Relaxed structures: amorphous Si62Na23La15 oxide

A learned potential made each cell by melting and quenching, and DFT then relaxed it at 0 K.

A cell of the glass, with its volume free (La5Na9O60Si24), relaxed in r2SCAN+rVV10:
98
Lattice="11.4767 0 0 0 11.4767 0 0 0 11.4767" pbc="T T T"
Si 9.604 3.048 0.013
O 10.442 10.347 0.048
O 2.439 7.806 0.113
O 10.507 7.676 0.297
O 8.274 3.92 0.529
O 5.087 8.292 0.6
Si 5.461 0.97 0.689
O 9.544 1.576 0.653
O 10.903 3.867 0.651
Si 3.897 7.213 0.665
La 2.145 4.799 0.821
Si 7.744 5.448 0.878
O 5.174 10.86 1.021
O 3.809 3.554 1.357
Si 10.248 7.026 1.743
O 8.852 6.24 1.777
O 6.489 5.277 1.911
O 5.484 1.74 2.123
O 11.397 5.904 2.084
O 3.572 6.553 2.056
Na 10.538 0.141 2.169
Na 7.857 2.028 2.232
Si 11.123 4.275 2.239
Si 4.324 2.796 2.654
O 1.045 3.65 2.666
O 10.286 8.127 2.922
O 9.83 3.878 3.075
Na 2.951 11.309 3.347
O 3.252 1.984 3.492
Si 6.198 4.941 3.466
O 9.19 1.034 3.724
O 4.964 3.907 3.659
O 7.423 3.928 4.007
Na 4.181 7.836 4.04
O 0.904 0.695 4.31
Si 8.98 4.109 4.423
O 5.926 6.118 4.52
Si 10.582 8.451 4.472
O 10.903 10.018 4.508
La 1.718 2.868 4.902
O 9.094 5.629 4.914
O 0.34 7.586 5.101
O 3.278 9.921 5.055
O 0.552 4.896 5.166
Si 9.21 1.364 5.251
Si 0.113 11.245 5.332
O 9.478 3.022 5.527
O 9.303 8.156 5.457
O 7.828 1.061 6.029
Si 0.406 6.209 6.021
O 10.426 0.621 6.112
Si 9.057 6.685 6.143
O 2.915 0.879 6.34
Si 2.745 10.682 6.327
O 3.833 3.321 6.414
O 1.072 10.556 6.498
La 5.693 4.997 6.607
O 10.472 6.334 6.937
O 5.437 1.215 7.015
Si 3.96 1.884 7.107
O 1.568 6.445 7.148
O 7.814 6.549 7.109
Si 7.004 1.683 7.267
O 7.04 3.305 7.339
Na 11.292 8.83 7.721
Na 10.019 3.973 7.798
O 3.434 10.29 7.755
O 0.864 4.072 8.08
O 5.445 8.55 8.263
Si 1.742 5.344 8.383
O 3.371 5.175 8.557
O 7.451 1.015 8.659
O 3.588 1.834 8.708
Si 4.066 9.16 8.729
O 5.849 5.741 8.835
O 2.892 8.072 8.991
Na 5.361 0.208 9.112
La 7.362 7.673 9.262
O 9.482 8.913 9.527
Na 0.464 2.53 9.59
Si 4.588 5.227 9.65
Na 7.2 3.309 9.803
O 1.334 6.163 9.805
O 9.657 2.946 9.891
O 0.546 8.737 9.962
O 4.876 3.67 10.08
Si 1.79 7.717 10.105
Si 3.676 2.538 10.193
O 4.296 9.951 10.172
La 8.625 0.075 10.478
O 2.283 3.175 10.603
Si 10.561 8.959 10.743
O 6.876 9.756 10.705
O 4.165 6.044 10.987
O 7.423 6.224 11.02
O 4.244 1.347 11.143
Si 5.412 9.713 11.361
O 6.856 1.194 11.451

A cell of the glass, with its volume free (La6Na8O59Si23), relaxed in r2SCAN+rVV10:
96
Lattice="11.2464 0 0 0 11.2464 0 0 0 11.2464" pbc="T T T"
O 8.237 1.224 0.145
O 4.724 3.025 0.275
Si 4.09 7.71 0.432
O 1.151 3.224 0.475
Si 8.826 4.983 0.724
O 0.333 10.667 0.814
O 3.03 0.975 1.011
Si 6.83 7.031 1.007
O 0.792 6.441 1.219
O 2.797 8.132 1.308
O 5.231 7.071 1.446
La 11.025 2.029 1.457
O 7.529 5.616 1.468
O 8.572 10.37 1.49
O 5.918 10.173 1.582
O 9.748 4.28 1.841
O 7.541 8.111 1.985
Si 1.536 7.54 2.152
Si 7.316 9.689 2.308
O 0.392 8.652 2.445
Si 0.582 10.247 2.416
Si 2.884 0.758 2.605
O 2.141 10.551 2.773
O 1.707 1.819 3.031
O 10.814 11.192 3.178
O 4.205 0.865 3.456
Si 9.944 4.058 3.511
O 0.354 3.908 3.605
O 2.103 7.112 3.616
O 9.332 2.562 3.654
O 7.234 10.135 3.809
Na 4.904 10.036 4.033
Si 1.491 2.906 4.254
O 9.421 5.182 4.481
La 9.032 0.3 4.585
O 2.893 3.531 4.599
Na 3.805 5.483 4.716
Na 8.502 7.261 5.09
Si 2.023 7.842 5.117
O 0.652 8.671 5.302
O 3.261 8.898 5.276
La 4.661 2.02 5.446
O 0.781 2.057 5.442
O 9.378 9.477 5.577
Na 8.26 3.609 5.659
O 5.578 4.572 5.854
Na -0.001 5.521 5.997
O 2.177 6.598 6.129
O 4.715 10.88 6.183
Si 10.615 8.792 6.347
O 9.689 1.48 6.488
O 6.852 1.961 6.523
Si 3.687 9.77 6.681
Si 11.119 2.152 6.796
O 7.199 6.684 6.781
Si 6.246 5.438 7.034
O 10.329 7.366 6.978
O 3.245 2.254 7.159
O 2.313 10.494 7.228
O 11.077 3.646 7.389
O 10.997 9.961 7.475
O 4.064 8.633 7.768
Si 6.859 2.705 7.92
O 7.287 4.298 7.859
O 0.59 1.18 7.97
Si 0.995 10.845 8.028
Na 9.052 11.22 8.022
O 5.193 5.875 8.223
Na 8.952 6.221 8.249
La 2.917 6.658 8.349
Si 3.755 2.753 8.548
Na 6.144 8.033 8.539
O 5.408 2.753 8.701
O 7.915 2.022 8.971
O 3.258 4.244 8.979
La 0.96 3.539 9.593
O 1.054 10.404 9.606
O 3.128 1.822 9.763
O 0.816 6.015 9.775
O 10.22 2.424 10.338
O 9.692 10.476 10.281
Si 8.642 2.429 10.356
La 5.423 4.858 10.368
O 7.098 10.18 10.502
O 3.762 6.585 10.598
O 6.863 6.999 10.657
Si 11.207 9.901 10.673
O 5.068 0.471 10.784
O 11.121 8.296 10.802
O 8.121 3.887 10.93
O 4.647 9.045 10.895
Si 0.05 6.671 11.018
O 9.775 5.996 11.112
Si 3.995 1.656 11.159
Si 5.607 10.298 11.233
Si 8.405 10.862 11.209

A cell of the glass, with its volume free (La6Na10O62Si24), relaxed in r2SCAN+rVV10:
102
Lattice="11.2452 0 0 0 11.2452 0 0 0 11.2452" pbc="T T T"
O 8.467 1.589 0.041
O 5.729 5.516 0.247
O 3.728 10.367 0.246
O 3.286 7.729 0.266
O 10.475 6.221 0.42
O 5.251 0.895 0.762
O 2.569 1.313 0.818
Na 6.12 2.941 0.905
O 10.343 3.372 0.887
O 6.479 9.806 0.904
O 8.389 7.89 0.993
La 3.481 5.391 1.09
Na 6.196 7.641 1.113
Si 9.382 2.181 1.328
La 8.697 10.202 1.29
Si 9.292 6.679 1.403
O 1.809 3.734 1.651
O 11.102 9.189 1.657
Si 5.852 10.991 1.759
O 10.059 0.912 2.026
Si 2.758 2.47 1.97
O 8.452 5.399 1.983
Na 0.996 11.242 1.988
O 4.213 3.082 2.208
O 8.289 2.849 2.408
O 7.063 0.376 2.637
O 1.839 6.499 2.672
La 0.111 4.773 2.805
O 10.127 7.021 2.832
O 4.711 10.557 2.891
Si 8.033 4.309 3.078
Si 10.637 8.577 3.087
O 2.159 1.641 3.281
O 5.889 8.126 3.307
O 6.445 4.395 3.352
O 3.225 8.587 3.666
Si 4.735 9.156 3.721
O 9.36 9.386 3.686
Na 5.25 1.707 3.804
Si 2 7.572 3.867
Na 8.788 0.96 4
O 0.654 8.467 4.144
O 4.194 5.371 4.187
O 1.999 3.972 4.405
O 8.876 4.47 4.438
Si 5.695 4.952 4.688
Si 1.939 2.317 4.757
La 7.575 8.13 5.02
Si 2.834 5.195 5.102
O 11.168 5.278 5.111
O 2.239 6.691 5.249
O 5.12 9.522 5.278
O 0.631 1.835 5.446
O 3.391 2.086 5.543
O 6.497 6.067 5.468
O 5.539 3.593 5.664
Si 9.68 5.326 5.704
O 9.21 6.892 5.77
O 8.904 1.09 6.184
Na 11.105 11.12 6.287
Si 4.156 3.184 6.458
O 3.298 4.578 6.531
O 6.552 11.099 6.698
Na 0.37 7.174 6.785
Si 5.383 9.972 6.799
Na 10.448 2.679 6.915
O 9.417 4.627 7.126
Si 8.052 0.28 7.224
Na 7.195 4.864 7.375
O 6.108 8.643 7.459
O 8.917 10.109 7.522
O 4.05 10.409 7.52
O 4.404 2.628 7.923
O 1.395 10.973 7.854
Si 2.761 10.614 8.523
O 1.498 6.529 8.603
O 7.813 0.979 8.699
O 1.12 3.87 8.781
O 6.442 6.548 9.047
Si 6.397 8.16 9.009
Si 9.225 9.441 9.003
Na 1.218 1.681 9.119
O 10.458 8.459 9.082
O 10.187 2.038 9.302
Si 4.537 3.439 9.33
O 6.062 4.013 9.323
Si 1.984 5.138 9.256
O 3.599 4.775 9.361
O 2.697 9.219 9.439
O 7.81 8.781 9.465
O 3.237 0.556 9.555
Si 9.011 1.096 9.802
La 10.307 4.404 9.941
O 5.231 8.696 9.961
O 9.446 10.74 10.056
Si 6.624 5.328 10.168
O 8.173 5.047 10.342
O 4.247 2.511 10.585
La 0.863 7.735 10.617
Si 3.8 8.995 10.67
O 1.626 5.461 10.846
Si 3.836 0.824 11.098

A cell of the glass, with its volume free (La6Na8O61Si24), relaxed in r2SCAN+rVV10:
99
Lattice="11.1949 0 0 0 11.1949 0 0 0 11.1949" pbc="T T T"
Na 2.379 0.422 0.088
O 0.35 1.508 0.126
Na 2.021 5.39 0.206
O 2.74 9.357 0.233
Si 1.363 8.505 0.427
La 6.416 0.526 0.638
O 4.247 4.178 0.599
O 8.796 1.835 0.702
O 8.533 5.954 1.042
O 4.107 1.469 1.085
O 0.264 4.044 1.095
O 0.155 9.339 1.104
O 5.877 6.166 1.176
O 1.789 7.279 1.407
Si 4.677 2.906 1.556
La 10.415 0.075 1.671
O 6.262 2.776 1.724
Si 7.312 6.595 1.82
La 4.006 8.051 1.811
O 7.183 8.211 1.938
O 4.951 10.173 1.883
O 8.157 10.739 2.104
La 9.33 4.047 2.163
Na 11.051 7.527 2.826
Si 7.893 9.381 2.884
O 1.53 0.62 2.989
O 3.873 3 3.016
La 3.825 0.209 3.273
O 7.274 5.913 3.335
O 9.136 8.721 3.63
O 10.424 5.547 3.656
O 2.961 9.103 3.689
O 4.765 5.226 3.995
O 6.775 9.884 4.005
O 10.483 0.133 4.24
Si 4.053 3.83 4.384
Si 6.084 6.035 4.433
O 5.521 7.576 4.397
Si 0.82 0.559 4.453
O 9.344 3.403 4.463
O 0.615 8.243 4.903
O 2.604 4.149 5
Si 10.095 4.727 4.983
Si 1.982 9.053 4.973
Si 6.091 8.949 5.089
O 1.053 1.973 5.248
O 1.694 10.649 5.345
O 4.939 2.944 5.379
Na 8.956 1.498 5.508
O 4.881 9.843 5.73
La 9.804 9.209 5.842
Si 1.477 3.383 5.881
O 0.23 4.418 5.94
O 6.583 5.502 5.867
O 9.218 5.627 6.07
O 7.16 8.491 6.19
O 2.802 8.399 6.297
O 7.014 1.679 6.524
Na 0.995 6.682 6.638
Si 5.571 2.245 6.713
Si 7.847 5.544 6.892
O 9.956 0.001 7.001
Si 4.054 9.163 6.981
O 4.468 1.098 7.097
O 2.13 3.235 7.363
O 10.823 8.107 7.729
O 5.168 8.206 7.708
O 7.672 6.797 7.882
Si 6.851 8.218 7.905
O 5.449 3.273 8.025
O 7.833 4.344 7.991
O 3.51 10.176 8.116
O 7.937 9.489 8.182
Na 7.372 0.455 8.33
O 0.512 1.475 8.302
Si 10.531 0.379 8.435
Si 4.135 0.462 8.553
Si 1.765 2.387 8.696
Si 6.648 3.779 8.966
O 2.945 1.387 9.203
Si 10.86 8.639 9.235
O 9.338 1.119 9.266
O 11.033 10.277 9.289
O 5.337 0.227 9.562
O 6.735 8.173 9.707
Si 8.05 9.162 9.831
O 7.374 2.615 9.851
O 1.416 3.448 9.894
Na 4.35 8.674 9.874
O 6.131 4.926 10.002
Na 8.603 6.093 9.983
O 9.425 8.282 10.004
O 0.835 7.952 10.138
Si 8.912 2.237 10.346
O 9.971 3.476 10.256
O 4 6.572 10.734
O 7.977 10.463 10.681
Si 0.245 3.079 11.02
Si 5.05 5.458 11.127

A cell of the glass, with its volume free (La5Na9O60Si24), relaxed in r2SCAN+rVV10:
98
Lattice="11.2065 0 0 0 11.2065 0 0 0 11.2065" pbc="T T T"
Si 9.37 10.306 0.144
O 1.441 7.346 0.39
O 7.239 7.89 0.369
Si 6.619 9.38 0.386
Si 10.653 2.008 0.504
O 4.976 4.171 0.647
O 7.815 10.516 0.632
O 2.939 2.568 0.892
O 9.51 3.089 0.894
Si 3.401 4.123 0.878
Si 3.869 1.223 1.066
Si 8.746 4.585 1.101
La 3.195 8.8 1.253
O 9.989 9.448 1.388
O 5.435 9.634 1.432
O 9.678 5.812 1.467
O 4.418 6.79 1.517
O 0.405 1.603 1.743
O 2.762 0.202 1.79
O 5.179 1.394 1.897
Na 0.314 6.676 2.34
O 7.688 4.319 2.366
O 2.996 4.715 2.398
Si 1.377 0.604 2.538
Na 8.503 7.52 2.461
Na 6.709 11.199 2.62
Na 5.679 3.346 2.676
Si 3.6 6.231 2.79
O 0.758 10.332 2.784
Si 10.456 9.68 2.923
O 2.468 7.308 3.149
O 9.472 10.889 3.503
O 10.471 8.312 3.683
Si 7.737 4.804 3.919
O 1.649 1.266 4.005
O 4.636 5.911 4.007
O 7.237 6.376 4.03
O 10.067 2.145 4.315
O 9.31 4.727 4.359
Na 2.407 3.589 4.485
O 5.563 8.454 4.535
O 6.744 3.864 4.739
Si 5.791 6.891 4.65
Si 9.69 0.632 4.813
Na 1.229 8.28 4.905
Si 10.028 3.522 5.154
Si 1.462 0.337 5.379
O 2.373 10.249 5.352
O 0.355 4.009 5.521
O 11.029 0.025 5.583
O 8.306 0.709 5.61
La 4.726 10.023 6.101
O 4.394 1.107 6.153
O 5.736 6.393 6.222
O 9.249 3.28 6.549
O 1.757 1.344 6.623
O 3.456 3.487 6.56
O 1.516 6.096 6.551
Si 3.266 1.947 6.942
La 5.864 3.779 6.878
Si 0.532 4.886 6.909
O 3.491 7.577 7.069
Si 7.783 0.629 7.209
O 6.617 10.719 7.18
O 10.268 5.511 7.297
O 0.987 8.557 7.382
Si 4.91 6.865 7.546
Si 1.945 7.314 7.586
Si 9.094 4.428 7.724
O 7.078 1.986 7.844
O 7.632 4.943 7.934
O 9.125 0.313 8.039
O 5.619 8.232 8.127
O 0.952 3.944 8.18
La 11 10.354 8.376
O 4.917 5.634 8.541
O 3.455 1.635 8.564
O 3.999 10.286 8.66
Na 5.807 0.674 9.134
O 9.706 3.718 9.079
O 2.005 6.712 9.066
Si 4.951 9.107 9.341
Si 3.107 0.3 9.438
Si 0.046 3.904 9.545
O 1.616 11.065 9.657
Na 7.927 2.779 9.964
O 9.706 9.434 10.062
O 6.174 9.865 10.069
O 0.177 5.345 10.293
O 4.187 8.166 10.363
O 0.36 2.653 10.519
Si 1.59 6.181 10.533
O 4.016 0.519 10.79
La 5.803 6.049 10.819
Na 9.464 7.132 10.752
O 7.809 4.823 11.019
O 2.642 5.002 10.958
O 9.961 0.629 11.193

A cell of the glass, with its volume free (La7Na9O63Si24), relaxed in r2SCAN+rVV10:
103
Lattice="11.4605 0 0 0 11.4605 0 0 0 11.4605" pbc="T T T"
O 1.372 7.385 0.03
Na 5.979 6.524 0.071
Si 8.708 2.611 0.229
O 6.035 8.928 0.216
Si 2.4 6.135 0.388
O 10.228 2.955 0.638
O 3.811 6.839 0.71
O 11.125 9.239 0.819
O 3.371 0.15 1.027
La 4.003 9.335 1.1
Si 9.538 9.469 1.089
Si 0.681 8.093 1.325
O 9.584 11.075 1.404
O 8.061 1.803 1.56
O 1.334 1.913 1.684
O 7.554 6.265 1.712
O 1.929 5.443 1.772
Si 2.787 1.314 1.964
O 11.223 7.038 2.139
O 3.846 2.602 2.151
Na 6.985 4.113 2.16
La 0.308 3.844 2.337
O 1.896 8.63 2.276
O 8.89 8.612 2.311
Si 8.83 0.65 2.369
Si 8.218 7.173 2.792
O 4.712 8.564 3.216
O 7.772 11.176 3.168
O 9.868 1.286 3.44
O 4.919 4.823 3.448
La 3.002 6.591 3.448
O 5.2 0.278 3.487
Si 3.932 3.544 3.49
O 2.682 0.701 3.561
O 9.367 6.434 3.754
Si 10.949 6.974 3.777
O 2.493 4.106 3.947
O 7.113 7.509 3.997
Na 1.092 10.086 4.125
O 0.389 5.692 4.205
Si 6.559 11.302 4.194
Si 4.023 0.927 4.439
O 7.652 3.483 4.446
Si 5.827 8.403 4.358
O 11.188 8.319 4.579
O 4.431 2.492 4.672
O 11.382 2.999 4.704
Si 10.479 1.706 4.886
O 6.389 9.851 4.908
Na 9.761 4.682 5.218
O 7.046 0.879 5.349
O 11.147 0.352 5.5
O 5.119 7.422 5.489
Si 7.665 2.401 5.645
La 6.236 5.136 5.589
O 2.578 6.887 5.785
O 4.087 0.245 5.868
O 9.261 2.048 5.948
La 1.562 4.409 6.128
O 3.692 9.253 6.43
Si 3.797 7.673 6.495
La 8.682 10.423 6.531
O 1.773 10.794 6.586
Na 11.431 7.86 6.804
O 6.879 3.083 6.861
O 4.364 4.751 6.891
O 10.981 5.438 6.951
O 7.738 8.556 7.031
Si 3.368 10.737 7.002
Si 0.297 11.278 6.974
O 2.404 2.454 7.266
O 10.793 10.074 7.369
Na 4.695 1.956 7.451
O 7.04 6.041 7.626
O 0.286 1.059 8.019
O 4.144 7.157 7.977
O 8.254 0.48 8.1
Si 7.794 7.387 8.124
Si 4.013 5.538 8.279
Na 9.861 2.24 8.409
O 2.342 5.365 8.351
Si 10.181 5.572 8.365
O 9.376 7.008 8.369
O 3.851 11.139 8.413
Si 1.559 2.043 8.572
O 9.202 4.346 8.676
O 0.673 3.44 8.924
La 6.927 4.006 9.202
O 6.2 1.714 9.398
Si 7.465 0.724 9.491
Si 1.225 4.878 9.45
O 11.372 5.805 9.5
O 7.157 7.973 9.529
O 4.856 5.103 9.552
O 2.106 1.524 9.94
O 7.002 10.722 10.048
Na 4.156 0.82 10.284
O 8.637 1.51 10.426
Si 7.199 9.209 10.608
O 2.084 4.925 10.809
O 8.712 9.177 11.214
Na 0.294 1.244 11.285
O 7.669 3.792 11.397
